Relaxed structures: P63/mmc Re(0001) on P63/mmc Cr2AlC(0001)

1 cell of Re(0001) on 1 of Cr2AlC(0001), with [1-210] along [11-20]; the film is strained by +2.7% and +2.7% in the plane and −1.7% along its normal. The learned potential PET-MAD placed the film on the substrate, for up to three pairs of terminations. DFT then relaxed up to 6 Å on each side of the interface, with the rest of the substrate held and the rest of the film rigid, and the same atoms of each slab alone.

The interface (Al2C2Cr4Re6), relaxed in r2SCAN+rVV10:
14
Lattice="2.8242 0 0 -1.4121 2.4459 0 0 0 38.4" pbc="T T F"
Al -0.005 1.637 7.409
Cr 1.412 0.818 9.585
C 0 0.004 10.643
Cr 0.001 1.633 11.724
Al 1.412 0.817 13.804
Cr -0.003 1.632 15.914
C 2.821 0.001 16.963
Cr 1.408 0.817 18.044
Re 0 1.628 20.168
Re 1.417 0.809 22.323
Re 0.01 1.62 24.551
Re 1.414 0.809 26.689
Re 0.002 1.625 28.927
Re 1.413 0.81 30.978

The strained slab of P63/mmc Re(0001) alone (Re6), relaxed in r2SCAN+rVV10:
6
Lattice="2.8242 0 0 -1.4121 2.4459 0 0 0 24" pbc="T T F"
Re -0.011 1.63 6.632
Re 1.397 0.817 8.677
Re 0.006 1.619 10.964
Re 1.408 0.81 13.075
Re -0.005 1.626 15.313
Re 1.407 0.81 17.364

The interface (Al2C2Cr4Re6), relaxed in r2SCAN+rVV10:
14
Lattice="2.8242 0 0 -1.4121 2.4459 0 0 0 38.4" pbc="T T F"
Cr 0.002 1.631 7.452
C 0.002 0.001 8.463
Cr 1.416 0.817 9.557
Al 0 1.631 11.657
Cr 1.415 0.813 13.739
C -1.408 2.443 14.804
Cr 0.006 1.627 15.871
Al 1.418 0.811 17.932
Re 0.004 1.627 20.095
Re 1.42 0.809 22.179
Re -0.018 1.639 24.477
Re 1.394 0.824 26.589
Re -0.018 1.64 28.827
Re 1.393 0.824 30.878
